Relaxed crystal structures

BaMnCuAs2 (P4/nmm), relaxed in r2SCAN:
{"group": "P4/nmm", "origin": 2, "cell": {"a": 4.18, "c": 12.695}, "sites": [["Ba", "2c", 0.25, 0.25, 0.2665], ["Mn", "2a", 0.75, 0.25, 0], ["Cu", "2b", 0.75, 0.25, 0.5], ["As", "2c", 0.25, 0.25, 0.8857], ["As", "2c", 0.25, 0.25, 0.5993]]}

MnFeAl (P63/mmc), relaxed in r2SCAN:
{"group": "P6_3/mmc", "cell": {"a": 4.23, "c": 5.169}, "sites": [["Mn", "2a", 0, 0, 0], ["Fe", "2c", "1/3", "2/3", 0.25], ["Al", "2d", "1/3", "2/3", 0.75]]}
